Relaxed structures: Cmc21 K2Se3(100) on I-42d CdSnAs2(110)

2 cells of K2Se3(100) on 3 of CdSnAs2(110), with [001] along [1-11]; the film is strained by +1.8% and −2.7% in the plane and +0.4% along its normal. The learned potential PET-MAD placed the film on the substrate, for up to three pairs of terminations. DFT then relaxed up to 6 Å on each side of the interface, with the rest of the substrate held and the rest of the film rigid, and the same atoms of each slab alone.

The interface (66 As, 33 Cd, 48 K, 72 Se and 33 Sn atoms), relaxed in r2SCAN+rVV10:
252
Lattice="7.3937 0 0 0.4148 21.0547 0 0 0 60.48" pbc="T T F"
As 2.459 6.305 7.056
As 7.526 13.323 7.056
As 5.2 20.341 7.056
As 7.243 2.714 7.325
As 4.917 9.732 7.325
As 2.591 16.75 7.325
Sn 6.97 0.182 7.915
Cd 2.219 3.846 7.911
Sn 4.644 7.2 7.915
Cd 7.287 10.865 7.911
Sn 2.317 14.219 7.915
Cd 4.96 17.883 7.911
Cd 1.462 6.981 9.444
Cd 6.529 13.999 9.444
Cd 4.203 21.018 9.444
As 3.746 2.615 9.646
Sn 6.2 3.55 9.574
As 6.321 6.177 9.606
As 1.42 9.633 9.646
Sn 3.874 10.568 9.574
As 3.995 13.195 9.606
As 6.487 16.652 9.646
Sn 1.547 17.587 9.574
As 1.669 20.214 9.606
As 7.421 2.658 11.744
As 2.559 6.132 11.746
As 5.094 9.677 11.744
As 7.626 13.15 11.746
As 2.768 16.695 11.744
As 5.3 20.168 11.746
Cd 7.38 0.013 11.792
Sn 2.511 3.5 11.773
Cd 5.054 7.031 11.792
Sn 7.579 10.518 11.773
Cd 2.728 14.049 11.792
Sn 5.253 17.536 11.773
Sn 3.697 0 13.923
As 3.737 2.616 13.904
Cd 6.231 3.509 13.923
As 6.294 6.157 13.943
Sn 1.371 7.018 13.923
As 1.411 9.634 13.904
Cd 3.904 10.527 13.923
As 3.967 13.175 13.943
Sn 6.438 14.037 13.923
As 6.478 16.652 13.904
Cd 1.578 17.546 13.923
As 1.641 20.193 13.943
Sn 0 0 16.088
As 7.434 2.616 16.107
Cd 2.534 3.509 16.088
As 2.597 6.157 16.068
Sn 5.067 7.018 16.088
As 5.108 9.634 16.107
Cd 0.207 10.527 16.088
As 0.271 13.175 16.068
Sn 2.741 14.037 16.088
As 2.782 16.652 16.107
Cd 5.275 17.546 16.088
As 5.338 20.193 16.068
As 6.271 6.125 18.232
As 3.945 13.143 18.232
As 1.618 20.162 18.232
Cd 3.697 0 18.252
As 3.76 2.648 18.271
Sn 6.231 3.509 18.252
Cd 1.371 7.018 18.252
As 1.434 9.666 18.271
Sn 3.904 10.527 18.252
Cd 6.438 14.037 18.252
As 6.501 16.684 18.271
Sn 1.578 17.546 18.252
Cd 0 0 20.416
As 0.063 2.648 20.396
Sn 2.534 3.509 20.416
As 2.574 6.125 20.435
Cd 5.067 7.018 20.416
As 5.131 9.666 20.396
Sn 0.207 10.527 20.416
As 7.642 13.143 20.435
Cd 2.741 14.037 20.416
As 2.804 16.684 20.396
Sn 5.275 17.546 20.416
As 5.315 20.162 20.435
Sn 3.697 0 22.58
As 3.737 2.616 22.561
Cd 6.231 3.509 22.58
As 6.294 6.157 22.599
Sn 1.371 7.018 22.58
As 1.411 9.634 22.561
Cd 3.904 10.527 22.58
As 3.967 13.175 22.599
Sn 6.438 14.037 22.58
As 6.478 16.652 22.561
Cd 1.578 17.546 22.58
As 1.641 20.193 22.599
Sn 0.002 0.005 24.732
Cd 2.534 3.544 24.709
Sn 5.079 7.021 24.731
Cd 7.56 10.523 24.691
As 0.288 13.166 24.68
Sn 2.748 14.068 24.736
Cd 5.253 17.561 24.72
As 5.325 20.209 24.743
As 0.051 2.628 24.772
As 2.585 6.187 24.778
As 5.074 9.64 24.766
As 2.747 16.686 24.801
As 3.811 2.604 26.837
As 1.382 9.576 26.829
Cd 6.434 13.958 26.844
Sn 6.271 3.513 26.946
As 6.348 6.137 26.858
Sn 3.819 10.52 26.892
As 3.898 13.128 26.884
As 6.459 16.641 26.936
As 1.581 20.189 26.894
Sn 1.528 17.556 26.969
Cd 4.122 21.006 26.995
Cd 1.494 6.947 27.138
Cd 4.666 7.168 28.555
Sn 4.991 17.943 28.613
Sn 7.356 10.706 28.7
Cd 7.035 0.162 28.803
Sn 2.496 3.68 28.8
As 0.384 13.272 29.014
As 4.938 9.759 29.122
As 7.421 2.816 29.182
Cd 3.346 14.249 29.229
As 2.722 16.821 29.213
As 5.024 20.32 29.428
As 2.456 6.168 29.486
Se 5.805 13.734 30.357
Se 4.07 2.646 30.701
Se 1.136 9.558 30.793
Se 1.398 20.097 30.872
K 3.868 11.005 32.012
K 5.304 5.393 32.137
Se 2.998 14.206 32.255
K 7.041 1.893 32.369
Se 6.788 9.263 32.45
K 2.026 17.438 32.523
Se 7.056 19.759 32.473
K 3.427 0.004 32.565
Se 2.708 3.293 32.597
K 1.769 7.023 32.64
K 7.597 12.504 32.573
K 5.673 16.004 32.604
Se 4.325 13.362 34.101
Se 4.231 2.75 34.327
Se 0.467 4.599 34.366
Se 4.318 8.017 34.385
Se 0.634 9.81 34.389
Se 0.806 15.023 34.434
Se 4.534 18.509 34.434
Se 0.839 20.421 34.441
K 5.192 0.13 36.266
K 1.554 1.899 36.265
Se 6.487 4.074 36.263
K 3.243 5.256 36.265
K 6.994 7.322 36.263
Se 2.861 8.514 36.268
K 5.399 10.657 36.266
K 1.761 12.427 36.265
Se 6.694 14.601 36.263
K 3.45 15.783 36.265
K 7.202 17.849 36.263
Se 3.069 19.041 36.268
Se 0.486 4.604 38.143
Se 4.264 7.97 38.136
Se 0.693 15.132 38.143
Se 4.472 18.497 38.136
Se 4.15 2.71 38.217
Se 0.6 9.863 38.217
Se 4.357 13.237 38.217
Se 0.808 20.391 38.217
K 6.891 2.058 40.089
Se 2.757 3.25 40.094
K 5.296 5.394 40.093
K 1.657 7.163 40.091
Se 6.59 9.338 40.089
K 3.347 10.52 40.091
K 7.098 12.585 40.089
Se 2.965 13.777 40.094
K 5.503 15.921 40.093
K 1.865 17.69 40.091
Se 6.798 19.865 40.089
K 3.554 21.047 40.091
Se 4.161 2.706 41.962
Se 0.497 4.6 42.043
Se 4.254 7.974 42.043
Se 0.59 9.868 41.969
Se 4.368 13.234 41.962
Se 0.704 15.127 42.043
Se 4.461 18.501 42.043
Se 0.797 20.395 41.969
K 5.192 0.13 43.919
K 1.554 1.899 43.917
Se 6.487 4.074 43.916
K 3.243 5.256 43.917
K 6.994 7.322 43.915
Se 2.861 8.514 43.92
K 5.399 10.657 43.919
K 1.761 12.427 43.917
Se 6.694 14.601 43.916
K 3.45 15.783 43.917
K 7.202 17.849 43.915
Se 3.069 19.041 43.92
Se 0.486 4.604 45.795
Se 4.264 7.97 45.788
Se 0.693 15.132 45.795
Se 4.472 18.497 45.788
Se 4.15 2.71 45.869
Se 0.6 9.863 45.869
Se 4.357 13.237 45.869
Se 0.808 20.391 45.869
K 6.891 2.058 47.742
Se 2.757 3.25 47.747
K 5.296 5.394 47.745
K 1.657 7.163 47.743
Se 6.59 9.338 47.742
K 3.347 10.52 47.743
K 7.098 12.585 47.742
Se 2.965 13.777 47.747
K 5.503 15.921 47.745
K 1.865 17.69 47.743
Se 6.798 19.865 47.742
K 3.554 21.047 47.743
Se 4.185 2.768 49.629
Se 0.619 9.815 49.629
Se 4.392 13.295 49.629
Se 0.826 20.342 49.629
Se 0.512 4.607 49.659
Se 4.289 7.971 49.673
Se 0.72 15.134 49.659
Se 4.496 18.498 49.673
K 5.255 0.194 51.393
K 1.609 1.841 51.389
K 5.463 10.721 51.393
K 1.816 12.368 51.389
Se 6.644 3.975 51.594
Se 3.036 8.627 51.605
Se 6.851 14.502 51.594
Se 3.244 19.155 51.605
K 3.464 5.393 51.781
K 7.198 7.187 51.768
K 3.671 15.921 51.781
K 7.406 17.714 51.768
Se 0.737 4.27 53.389
Se 4.522 8.336 53.402
Se 0.944 14.798 53.389
Se 4.73 18.863 53.402

The strained slab of Cmc21 K2Se3(100) alone (48 K and 72 Se atoms), relaxed in r2SCAN+rVV10:
120
Lattice="7.3937 0 0 0.4148 21.0547 0 0 0 35.84" pbc="T T F"
Se 4.429 3.056 6.554
Se 0.872 9.524 6.569
Se 4.632 13.578 6.553
Se 1.079 20.059 6.57
K 3.393 0.129 8.145
K 3.596 10.652 8.148
K 7.119 1.91 8.166
K 7.322 12.433 8.162
Se 2.966 3.359 8.364
Se 6.787 9.22 8.367
Se 3.17 13.881 8.363
Se 6.994 19.754 8.367
K 5.412 5.454 8.53
K 1.767 7.079 8.53
K 5.615 15.975 8.534
K 1.971 17.614 8.531
Se 4.252 2.675 10.268
Se 0.58 4.543 10.314
Se 4.345 8.011 10.312
Se 0.675 9.877 10.283
Se 4.458 13.2 10.267
Se 0.788 15.07 10.313
Se 4.552 18.539 10.311
Se 0.881 20.405 10.285
K 5.228 0.116 12.183
K 1.59 1.885 12.181
Se 6.523 4.059 12.18
K 3.28 5.241 12.181
K 7.031 7.307 12.18
Se 2.898 8.499 12.185
K 5.436 10.643 12.183
K 1.798 12.412 12.181
Se 6.73 14.587 12.18
K 3.487 15.769 12.181
K 7.238 17.835 12.18
Se 3.105 19.027 12.185
Se 4.186 2.696 14.133
Se 0.522 4.59 14.06
Se 4.301 7.956 14.052
Se 0.637 9.849 14.133
Se 4.394 13.223 14.133
Se 0.73 15.117 14.06
Se 4.508 18.483 14.052
Se 0.844 20.376 14.133
K 6.927 2.043 16.006
Se 2.794 3.236 16.011
K 5.332 5.379 16.009
K 1.694 7.149 16.008
Se 6.627 9.323 16.006
K 3.383 10.505 16.008
K 7.135 12.571 16.006
Se 3.001 13.763 16.011
K 5.54 15.907 16.009
K 1.901 17.676 16.008
Se 6.834 19.851 16.006
K 3.591 21.032 16.008
Se 4.197 2.692 17.879
Se 0.626 9.854 17.886
Se 4.405 13.219 17.879
Se 0.833 20.381 17.886
Se 0.533 4.585 17.96
Se 4.29 7.96 17.96
Se 0.741 15.113 17.96
Se 4.498 18.487 17.96
K 5.228 0.116 19.835
K 1.59 1.885 19.834
Se 6.523 4.059 19.832
K 3.28 5.241 19.834
K 7.031 7.307 19.832
Se 2.898 8.499 19.837
K 5.436 10.643 19.835
K 1.798 12.412 19.834
Se 6.73 14.587 19.832
K 3.487 15.769 19.834
K 7.238 17.835 19.832
Se 3.105 19.027 19.837
Se 0.522 4.59 21.712
Se 4.301 7.956 21.705
Se 0.73 15.117 21.712
Se 4.508 18.483 21.705
Se 4.186 2.696 21.786
Se 0.637 9.849 21.786
Se 4.394 13.223 21.786
Se 0.844 20.376 21.786
K 6.927 2.043 23.658
Se 2.794 3.236 23.663
K 5.332 5.379 23.662
K 1.694 7.149 23.66
Se 6.627 9.323 23.659
K 3.383 10.505 23.66
K 7.135 12.571 23.658
Se 3.001 13.763 23.663
K 5.54 15.907 23.662
K 1.901 17.676 23.66
Se 6.834 19.851 23.659
K 3.591 21.032 23.66
Se 4.221 2.754 25.546
Se 0.655 9.801 25.546
Se 4.428 13.281 25.546
Se 0.863 20.328 25.546
Se 0.549 4.593 25.576
Se 4.325 7.957 25.589
Se 0.756 15.12 25.576
Se 4.532 18.484 25.589
K 5.292 0.179 27.309
K 1.645 1.826 27.306
K 5.499 10.707 27.309
K 1.853 12.354 27.306
Se 6.68 3.961 27.511
Se 3.073 8.613 27.522
Se 6.888 14.488 27.511
Se 3.28 19.14 27.522
K 3.5 5.379 27.698
K 7.235 7.172 27.685
K 3.708 15.906 27.698
K 7.442 17.7 27.685
Se 0.773 4.256 29.306
Se 4.559 8.321 29.318
Se 0.981 14.783 29.306
Se 4.766 18.849 29.318
